Relaxed structures from a DFT study of Co substituting for Sc at the Σ3 (112)[1-10] symmetric tilt grain boundary in L12 Al3Sc

They can include metastable forms and reference structures, such as a clean host or a free molecule. Learned potentials proposed many of the starting structures, and made any amorphous part.

A periodic cell (Al180CoSc59), relaxed in r2SCAN with the first 40 atoms held:
240
Lattice="11.5587 7.0782 0 -11.5587 7.0782 0 0 0 25.6101" pbc="T T T"
Sc 0 2.244 0.125
Sc 0 9.322 0.125
Al -7.167 4.613 0.354
Al -4.392 4.613 0.354
Al 4.392 4.613 0.354
Al 7.167 4.613 0.354
Al -1.486 4.699 0.416
Al 1.485 4.699 0.416
Al -1.486 11.777 0.416
Al 1.485 11.777 0.416
Sc -2.957 2.21 0.86
Sc 2.957 2.21 0.86
Al -5.78 9.195 0.866
Al 5.779 9.195 0.866
Sc -2.957 9.288 0.86
Sc 2.957 9.288 0.86
Al -10.169 7.025 1.826
Al -1.39 7.025 1.826
Al 1.39 7.025 1.826
Al 10.169 7.025 1.826
Al -7.186 6.944 1.862
Al -4.374 6.944 1.862
Al 4.373 6.943 1.862
Al 7.185 6.943 1.862
Al -5.78 4.835 23.697
Sc -2.883 4.805 23.654
Sc 2.883 4.805 23.654
Al 5.779 4.835 23.697
Sc -2.883 11.883 23.654
Sc 2.883 11.883 23.654
Al 0 4.733 23.753
Al 0 11.811 23.753
Al -9.997 7.127 24.718
Al -1.562 7.127 24.718
Al 1.562 7.127 24.718
Al 9.997 7.127 24.718
Al -7.208 7.172 24.718
Al -4.351 7.172 24.718
Al 4.351 7.172 24.718
Al 7.208 7.172 24.718
Al 2.901 4.556 2.749
Sc -5.78 4.551 2.782
Al -2.899 4.566 2.754
Sc 0 4.605 2.781
Sc 5.78 4.552 2.781
Al -2.9 11.637 2.752
Al 2.9 11.633 2.751
Sc -0.002 11.683 2.787
Al -1.427 2.206 3.423
Al 1.422 2.206 3.423
Al -1.424 9.286 3.431
Al 1.422 9.286 3.425
Al -7.224 9.264 3.478
Al -4.334 9.269 3.489
Al 4.335 9.263 3.48
Al 7.228 9.265 3.481
Sc -8.679 6.942 4.362
Al -5.781 6.946 4.361
Sc 2.884 6.943 4.364
Al 5.784 6.937 4.363
Sc 8.678 6.941 4.373
Sc -2.882 6.96 4.391
Al -0.001 6.969 4.361
Al -0.002 14.035 4.366
Al -7.228 4.582 5.24
Al -4.328 4.593 5.241
Al -1.448 4.604 5.238
Al 1.444 4.596 5.229
Al 4.335 4.581 5.237
Al 7.229 4.579 5.242
Al -1.45 11.663 5.249
Al 1.438 11.667 5.239
Al -2.88 2.229 5.999
Sc -0.008 2.224 5.988
Al 2.876 2.225 5.991
Sc -5.779 9.285 6.018
Sc -0.012 9.305 6.017
Al 2.884 9.304 5.996
Sc 5.792 9.284 6.002
Al -2.883 9.304 6.057
Al -10.13 6.922 6.889
Al -7.247 6.919 6.868
Al -4.326 6.937 6.888
Al 1.443 6.939 6.875
Al 4.337 6.917 6.87
Al 7.242 6.907 6.883
Al 10.113 6.913 6.907
Al -1.452 6.96 6.918
Al -5.783 4.55 7.763
Al 5.78 4.538 7.772
Sc -2.899 4.597 7.798
Al -0.007 4.577 7.759
Sc 2.894 4.574 7.782
Sc -2.896 11.643 7.806
Al -0.022 11.613 7.816
Sc 2.873 11.64 7.799
Al -1.436 2.194 8.479
Al 1.419 2.199 8.478
Al -7.244 9.258 8.47
Al -4.333 9.275 8.535
Al 1.431 9.28 8.501
Al 4.352 9.256 8.458
Al 7.243 9.252 8.469
Al -1.502 9.287 8.694
Sc -5.8 6.905 9.325
Al -8.672 6.912 9.392
Sc 0.044 6.918 9.392
Al 2.93 6.917 9.384
Sc 5.8 6.888 9.358
Al -2.914 7.011 9.442
Sc -0.016 13.978 9.445
Al 8.662 6.849 9.464
Al -1.521 4.716 10.415
Al 1.487 4.662 10.389
Al 1.507 11.712 10.437
Al -7.178 4.636 10.495
Al 4.369 4.614 10.541
Al 7.213 4.496 10.61
Al -4.342 4.673 10.551
Al -1.607 11.519 10.622
Sc -2.874 2.241 10.84
Sc 2.859 2.24 10.835
Co -3.342 9.154 10.755
Sc 2.957 9.311 10.832
Al -0.01 2.319 10.933
Al -5.819 9.242 10.858
Al 5.812 9.295 10.883
Al 0.083 9.33 10.958
Al -1.589 7.16 11.821
Al 7.231 6.947 11.917
Al -10.015 7.025 11.921
Al -7.208 6.981 11.912
Al 1.611 7.029 11.904
Al 4.388 6.967 11.926
Al 10.01 6.999 11.934
Al -4.346 7.056 11.877
Sc -0.004 4.882 12.928
Al -1.65 9.612 12.904
Al -4.363 9.635 12.995
Sc 0.034 11.934 13.015
Al -7.167 9.568 13.117
Al 4.423 9.559 13.148
Al 7.19 9.564 13.147
Al -1.475 2.404 13.205
Al 1.477 2.41 13.204
Al 1.556 9.468 13.183
Sc -2.96 4.93 13.601
Al -5.774 4.972 13.646
Al 5.783 4.98 13.604
Sc 2.953 4.88 13.671
Sc -2.95 12.014 13.704
Sc 2.972 11.954 13.663
Al -1.415 7.228 14.52
Al -10.148 7.163 14.632
Al 1.37 7.158 14.612
Al 10.183 7.177 14.639
Al -4.378 7.267 14.597
Al -7.184 7.243 14.652
Al 4.368 7.24 14.66
Al 7.185 7.245 14.661
Al -2.893 9.609 15.429
Al 2.911 2.526 15.534
Al -2.89 2.555 15.531
Sc -5.761 9.633 15.518
Sc -0.018 9.586 15.484
Al 2.907 9.606 15.54
Sc 0.009 2.498 15.572
Sc 5.793 9.616 15.576
Al -1.409 4.924 16.147
Al -4.327 4.919 16.236
Al 1.43 4.887 16.201
Al -1.423 11.962 16.212
Al 1.42 11.959 16.198
Al -7.215 4.899 16.262
Al 4.341 4.897 16.265
Al 7.229 4.9 16.268
Al 0.007 0.12 17.149
Al -5.771 7.231 17.132
Sc -2.88 7.239 17.105
Al -0.005 7.221 17.117
Sc 2.879 7.213 17.145
Sc -8.667 7.212 17.154
Al 5.781 7.217 17.15
Sc 8.678 7.223 17.152
Al -1.442 2.49 18.014
Al 1.45 2.481 18.017
Al -7.217 9.569 18.007
Al -4.329 9.572 17.994
Al -1.438 9.566 17.978
Al 1.437 9.564 17.99
Al 4.334 9.566 18.02
Al 7.231 9.573 18.023
Al 2.883 4.846 18.779
Sc -5.775 4.866 18.785
Al -2.878 4.857 18.764
Sc 0 4.851 18.756
Sc 5.783 4.861 18.791
Al -2.878 11.922 18.78
Sc 0.003 11.922 18.773
Al 2.884 11.922 18.781
Al -4.321 7.225 19.639
Al -1.442 7.213 19.646
Al -10.115 7.208 19.666
Al -7.223 7.223 19.65
Al 1.433 7.213 19.653
Al 4.326 7.221 19.654
Al 7.233 7.221 19.655
Al 10.122 7.21 19.665
Al 0.002 2.479 20.546
Al -5.774 9.576 20.534
Al -0.001 9.551 20.531
Al 5.78 9.583 20.548
Sc -2.892 2.485 20.559
Sc 2.896 2.482 20.56
Sc -2.891 9.561 20.55
Sc 2.892 9.562 20.555
Al -7.225 4.872 21.27
Al -4.324 4.877 21.262
Al -1.434 4.853 21.27
Al 1.431 4.85 21.273
Al 4.331 4.869 21.27
Al 7.231 4.868 21.269
Al -1.431 11.921 21.278
Al 1.432 11.924 21.277
Sc -5.776 7.218 22.132
Sc 5.78 7.215 22.133
Sc 0.001 0.105 22.204
Al -8.653 7.209 22.185
Al -2.901 7.21 22.177
Sc -0.001 7.186 22.2
Al 2.902 7.21 22.183
Al 8.656 7.21 22.184
Al -1.493 2.386 23.174
Al 1.492 2.387 23.174
Al -1.494 9.465 23.17
Al 1.494 9.464 23.173
Al -7.2 9.496 23.285
Al -4.358 9.498 23.276
Al 4.359 9.497 23.282
Al 7.199 9.498 23.281
